Relaxed crystal structures

Fe2HfO5 (Cmcm), relaxed in r2SCAN:
{"group": "Cmcm", "cell": {"a": 3.769, "b": 10.01, "c": 10.374}, "sites": [["Fe", "8f", 0, 0.1361, 0.0561], ["Hf", "4c", 0, 0.811, 0.25], ["O", "4c", 0, 0.2345, 0.25], ["O", "8f", 0, 0.0445, 0.6154], ["O", "8f", 0, 0.3078, 0.5715]]}

Ba6Hf4ReTcO18 (P2/m), relaxed in r2SCAN:
{"group": "P2/m", "cell": {"a": 10.117, "b": 5.843, "c": 7.157, "beta": 90.03}, "sites": [["Re", "1a", 0, 0, 0], ["Tc", "1e", 0.5, 0.5, 0], ["Hf", "2m", 0.3332, 0, 0.3305], ["Hf", "2n", 0.8333, 0.5, 0.3302], ["Ba", "1c", 0, 0, 0.5], ["Ba", "1h", 0.5, 0.5, 0.5], ["Ba", "2m", 0.3343, 0, 0.8363], ["Ba", "2n", 0.8325, 0.5, 0.8362], ["O", "2m", 0.164, 0, 0.1631], ["O", "4o", 0.9178, 0.246, 0.1632], ["O", "2n", 0.6641, 0.5, 0.1631], ["O", "4o", 0.4178, 0.2539, 0.1632], ["O", "1g", 0.5, 0, 0.5], ["O", "1f", 0, 0.5, 0.5], ["O", "4o", 0.2499, 0.25, 0.4999]]}

KBa5Hf4OsReO18 (P2/m), relaxed in r2SCAN:
{"group": "P2/m", "cell": {"a": 10.063, "b": 5.814, "c": 7.14, "beta": 90.02}, "sites": [["Re", "1a", 0, 0, 0], ["Os", "1e", 0.5, 0.5, 0], ["Hf", "2m", 0.3354, 0, 0.3332], ["Hf", "2n", 0.8307, 0.5, 0.3333], ["Ba", "1c", 0, 0, 0.5], ["K", "1h", 0.5, 0.5, 0.5], ["Ba", "2m", 0.3342, 0, 0.8325], ["Ba", "2n", 0.8328, 0.5, 0.8343], ["O", "2m", 0.1646, 0, 0.1603], ["O", "4o", 0.9173, 0.2459, 0.1629], ["O", "2n", 0.6625, 0.5, 0.1582], ["O", "4o", 0.4184, 0.2553, 0.1556], ["O", "1g", 0.5, 0, 0.5], ["O", "1f", 0, 0.5, 0.5], ["O", "4o", 0.2473, 0.2469, 0.4977]]}

KBa5Hf4RuTcO18 (P2/m), relaxed in r2SCAN:
{"group": "P2/m", "cell": {"a": 10.05, "b": 5.807, "c": 7.139, "beta": 90.01}, "sites": [["Tc", "1a", 0, 0, 0], ["Ru", "1e", 0.5, 0.5, 0], ["Hf", "2m", 0.3352, 0, 0.3338], ["Hf", "2n", 0.8309, 0.5, 0.3332], ["Ba", "1c", 0, 0, 0.5], ["K", "1h", 0.5, 0.5, 0.5], ["Ba", "2m", 0.3342, 0, 0.8341], ["Ba", "2n", 0.8329, 0.5, 0.8356], ["O", "2m", 0.1651, 0, 0.1607], ["O", "4o", 0.9172, 0.2462, 0.1633], ["O", "2n", 0.6619, 0.5, 0.1577], ["O", "4o", 0.4189, 0.2561, 0.1551], ["O", "1g", 0.5, 0, 0.5], ["O", "1f", 0, 0.5, 0.5], ["O", "4o", 0.2476, 0.247, 0.4976]]}

KBa5Hf4RuTcO18 (P2/m), relaxed in HSE06:
{"group": "P2/m", "cell": {"a": 10.036, "b": 5.797, "c": 7.128, "beta": 90}, "sites": [["Tc", "1a", 0, 0, 0], ["Ru", "1e", 0.5, 0.5, 0], ["Hf", "2m", 0.3349, 0, 0.3337], ["Hf", "2n", 0.8313, 0.5, 0.3327], ["Ba", "1c", 0, 0, 0.5], ["K", "1h", 0.5, 0.5, 0.5], ["Ba", "2m", 0.3336, 0, 0.8345], ["Ba", "2n", 0.8333, 0.5, 0.8358], ["O", "2m", 0.1654, 0, 0.1604], ["O", "4o", 0.9172, 0.2461, 0.163], ["O", "2n", 0.6608, 0.5, 0.1561], ["O", "4o", 0.4196, 0.2576, 0.1537], ["O", "1g", 0.5, 0, 0.5], ["O", "1f", 0, 0.5, 0.5], ["O", "4o", 0.2475, 0.2469, 0.4977]]}

KBa5Hf4OsTcO18 (P2/m), relaxed in r2SCAN:
{"group": "P2/m", "cell": {"a": 10.076, "b": 5.814, "c": 7.141, "beta": 89.99}, "sites": [["Tc", "1a", 0, 0, 0], ["Os", "1e", 0.5, 0.5, 0], ["Hf", "2m", 0.3291, 0, 0.335], ["Hf", "2n", 0.8374, 0.5, 0.3326], ["K", "1c", 0, 0, 0.5], ["Ba", "1h", 0.5, 0.5, 0.5], ["Ba", "2m", 0.3294, 0, 0.8341], ["Ba", "2n", 0.8372, 0.5, 0.835], ["O", "2m", 0.1666, 0, 0.1596], ["O", "4o", 0.9154, 0.249, 0.1588], ["O", "2n", 0.6604, 0.5, 0.1591], ["O", "4o", 0.4202, 0.2581, 0.1594], ["O", "1g", 0.5, 0, 0.5], ["O", "1f", 0, 0.5, 0.5], ["O", "4o", 0.2553, 0.2539, 0.5004]]}

K2Ba4Hf4RuOsO18 (P2/m), relaxed in r2SCAN:
{"group": "P2/m", "cell": {"a": 10.001, "b": 5.779, "c": 7.129, "beta": 90.02}, "sites": [["Ru", "1a", 0, 0, 0], ["Os", "1e", 0.5, 0.5, 0], ["Hf", "2m", 0.3332, 0, 0.3368], ["Hf", "2n", 0.8333, 0.5, 0.3371], ["K", "1c", 0, 0, 0.5], ["K", "1h", 0.5, 0.5, 0.5], ["Ba", "2m", 0.3322, 0, 0.8322], ["Ba", "2n", 0.8348, 0.5, 0.8326], ["O", "2m", 0.1631, 0, 0.1558], ["O", "4o", 0.9184, 0.2444, 0.1556], ["O", "2n", 0.663, 0.5, 0.1558], ["O", "4o", 0.4184, 0.2556, 0.1557], ["O", "1g", 0.5, 0, 0.5], ["O", "1f", 0, 0.5, 0.5], ["O", "4o", 0.2501, 0.25, 0.5002]]}

Ba6MgHf3RuOsO18 (Pm), relaxed in r2SCAN:
{"group": "Pm", "cell": {"a": 10.064, "b": 5.808, "c": 7.12, "beta": 90.02}, "sites": [["Ru", "1a", 0.0013, 0, 0.0016], ["Os", "1b", 0.4984, 0.5, 0.0024], ["Mg", "1a", 0.3337, 0, 0.3412], ["Hf", "1a", 0.6632, 0, 0.6645], ["Hf", "1b", 0.8333, 0.5, 0.3325], ["Hf", "1b", 0.1697, 0.5, 0.6618], ["Ba", "1a", 0.0076, 0, 0.4973], ["Ba", "1b", 0.4924, 0.5, 0.4931], ["Ba", "1a", 0.332, 0, 0.835], ["Ba", "1a", 0.6587, 0, 0.1672], ["Ba", "1b", 0.8346, 0.5, 0.8353], ["Ba", "1b", 0.1731, 0.5, 0.17], ["O", "1a", 0.1565, 0, 0.1565], ["O", "1a", 0.8381, 0, 0.8408], ["O", "2c", 0.9179, 0.2433, 0.1612], ["O", "2c", 0.0787, 0.2422, 0.8428], ["O", "1b", 0.6619, 0.5, 0.1601], ["O", "1b", 0.3384, 0.5, 0.8405], ["O", "2c", 0.4204, 0.2614, 0.1559], ["O", "2c", 0.5822, 0.2578, 0.8395], ["O", "1a", 0.503, 0, 0.5016], ["O", "1b", -0.0022, 0.5, 0.502], ["O", "2c", 0.2471, 0.2524, 0.5035], ["O", "2c", 0.7511, 0.2508, 0.4994]]}

Ba6Hf3TaMoReO18 (Pm), relaxed in r2SCAN:
{"group": "Pm", "cell": {"a": 10.112, "b": 5.84, "c": 7.156, "beta": 90.04}, "sites": [["Re", "1a", 0.0013, 0, 0.0001], ["Mo", "1b", 0.4985, 0.5, 0.0019], ["Ta", "1a", 0.3332, 0, 0.3303], ["Hf", "1a", 0.667, 0, 0.6713], ["Hf", "1b", 0.8329, 0.5, 0.3299], ["Hf", "1b", 0.1663, 0.5, 0.6702], ["Ba", "1a", 0.9986, 0, 0.5], ["Ba", "1b", 0.5015, 0.5, 0.5029], ["Ba", "1a", 0.3351, 0, 0.8366], ["Ba", "1a", 0.6667, 0, 0.1631], ["Ba", "1b", 0.8308, 0.5, 0.8369], ["Ba", "1b", 0.1663, 0.5, 0.163], ["O", "1a", 0.1681, 0, 0.1689], ["O", "1a", 0.8375, 0, 0.837], ["O", "2c", 0.9199, 0.2454, 0.1627], ["O", "2c", 0.0832, 0.2459, 0.8353], ["O", "1b", 0.6671, 0.5, 0.1672], ["O", "1b", 0.3318, 0.5, 0.8322], ["O", "2c", 0.4114, 0.2417, 0.1744], ["O", "2c", 0.5826, 0.2496, 0.8336], ["O", "1a", 0.4939, 0, 0.496], ["O", "1b", 0.0016, 0.5, 0.4982], ["O", "2c", 0.2509, 0.2431, 0.4958], ["O", "2c", 0.7504, 0.2491, 0.499]]}

Ba6Hf3TaMoTcO18 (Pm), relaxed in r2SCAN:
{"group": "Pm", "cell": {"a": 10.109, "b": 5.836, "c": 7.153, "beta": 90.02}, "sites": [["Tc", "1a", 0.0006, 0, -0.0001], ["Mo", "1b", 0.4986, 0.5, 0.0018], ["Ta", "1a", 0.3331, 0, 0.3301], ["Hf", "1a", 0.6668, 0, 0.6713], ["Hf", "1b", 0.8328, 0.5, 0.3299], ["Hf", "1b", 0.1663, 0.5, 0.6704], ["Ba", "1a", 0.9987, 0, 0.4999], ["Ba", "1b", 0.5014, 0.5, 0.5029], ["Ba", "1a", 0.3341, 0, 0.8371], ["Ba", "1a", 0.6675, 0, 0.1627], ["Ba", "1b", 0.8318, 0.5, 0.8372], ["Ba", "1b", 0.1654, 0.5, 0.1626], ["O", "1a", 0.1687, 0, 0.1697], ["O", "1a", 0.8371, 0, 0.8368], ["O", "2c", 0.9198, 0.2454, 0.1624], ["O", "2c", 0.0832, 0.2459, 0.8354], ["O", "1b", 0.6668, 0.5, 0.1669], ["O", "1b", 0.332, 0.5, 0.8328], ["O", "2c", 0.4117, 0.2419, 0.1744], ["O", "2c", 0.5824, 0.2499, 0.8337], ["O", "1a", 0.4941, 0, 0.4961], ["O", "1b", 0.0017, 0.5, 0.498], ["O", "2c", 0.2512, 0.2432, 0.4962], ["O", "2c", 0.7503, 0.2491, 0.4988]]}

Ba6Hf3TaMoTcO18 (P63mc), relaxed in r2SCAN:
{"group": "P6_3mc", "cell": {"a": 5.867, "c": 28.69}, "sites": [["Mo", "2b", "1/3", "2/3", 0.5424], ["Tc", "2b", "1/3", "2/3", 0.4554], ["Ta", "2a", 0, 0, 0.1226], ["Hf", "2b", "1/3", "2/3", 0.2062], ["Hf", "2b", "1/3", "2/3", 0.791], ["Hf", "2a", 0, 0, 0.3741], ["Ba", "2a", 0, 0, -0.0028], ["Ba", "2b", "1/3", "2/3", 0.0725], ["Ba", "2b", "1/3", "2/3", 0.665], ["Ba", "2a", 0, 0, 0.249], ["Ba", "2b", "1/3", "2/3", 0.3339], ["Ba", "2b", "1/3", "2/3", 0.9236], ["O", "6c", 0.507, 0.493, -0.0018], ["O", "6c", 0.8384, 0.1616, 0.084], ["O", "6c", 0.1619, 0.8381, 0.1636], ["O", "6c", 0.5001, 0.4999, 0.2468], ["O", "6c", 0.8347, 0.1653, 0.3309], ["O", "6c", 0.1682, 0.8318, 0.4151]]}

Ba6Hf3TaMoTcO18 (P4mm), relaxed in r2SCAN:
{"group": "P4mm", "cell": {"a": 5.831, "c": 12.411}, "sites": [["Mo", "1a", 0, 0, 0.0003], ["Tc", "1b", 0.5, 0.5, -0.0001], ["Ta", "1a", 0, 0, 0.3303], ["Hf", "1b", 0.5, 0.5, 0.3302], ["Hf", "1a", 0, 0, 0.6702], ["Hf", "1b", 0.5, 0.5, 0.6693], ["Ba", "2c", 0.5, 0, 0.1547], ["Ba", "2c", 0.5, 0, 0.5026], ["Ba", "2c", 0.5, 0, 0.8425], ["O", "4d", 0.2531, 0.2531, 0.0005], ["O", "4d", 0.2439, 0.2439, 0.3317], ["O", "4d", 0.2497, 0.2497, 0.6625], ["O", "1a", 0, 0, 0.172], ["O", "1a", 0, 0, 0.4918], ["O", "1a", 0, 0, 0.8332], ["O", "1b", 0.5, 0.5, 0.1657], ["O", "1b", 0.5, 0.5, 0.4964], ["O", "1b", 0.5, 0.5, 0.8344]]}
